Relaxed crystal structures

AsTe (Fm-3m), relaxed in r2SCAN+rVV10:
{"group": "Fm-3m", "cell": {"a": 5.877}, "sites": [["As", "4a", 0, 0, 0], ["Te", "4b", 0.5, 0.5, 0.5]]}

Ge2AsTe3 (Immm), relaxed in r2SCAN+rVV10:
{"group": "Immm", "cell": {"a": 4.116, "b": 5.937, "c": 12.596}, "sites": [["Ge", "4i", 0, 0, 0.3333], ["As", "2a", 0, 0, 0], ["Te", "2d", 0.5, 0, 0.5], ["Te", "4j", 0.5, 0, 0.166]]}

Bi2AsTe (R-3m), relaxed in r2SCAN+rVV10:
{"group": "R-3m", "cell": {"a": 4.497, "c": 20.35}, "sites": [["Bi", "6c", 0, 0, 0.2603], ["As", "3a", 0, 0, 0], ["Te", "3b", 0, 0, 0.5]]}

Ac4AsTe3 (Cmmm), relaxed in r2SCAN+rVV10:
{"group": "Cmmm", "cell": {"a": 9.434, "b": 13.24, "c": 4.641}, "sites": [["Ac", "4g", 0.2716, 0, 0], ["Ac", "4j", 0, 0.2622, 0.5], ["As", "2c", 0.5, 0, 0.5], ["Te", "2d", 0, 0, 0.5], ["Te", "4e", 0.25, 0.25, 0]]}

Y5AsTe4 (I4/mmm), relaxed in r2SCAN+rVV10:
{"group": "I4/mmm", "cell": {"a": 4.244, "c": 31.302}, "sites": [["Y", "2a", 0, 0, 0], ["Y", "4e", 0, 0, 0.2108], ["Y", "4e", 0, 0, 0.4122], ["As", "2b", 0, 0, 0.5], ["Te", "4e", 0, 0, 0.1023], ["Te", "4e", 0, 0, 0.3091]]}

Sc2AsTe (R-3m), relaxed in r2SCAN+rVV10:
{"group": "R-3m", "cell": {"a": 3.968, "c": 19.972}, "sites": [["Sc", "6c", 0, 0, 0.262], ["As", "3a", 0, 0, 0], ["Te", "3b", 0, 0, 0.5]]}
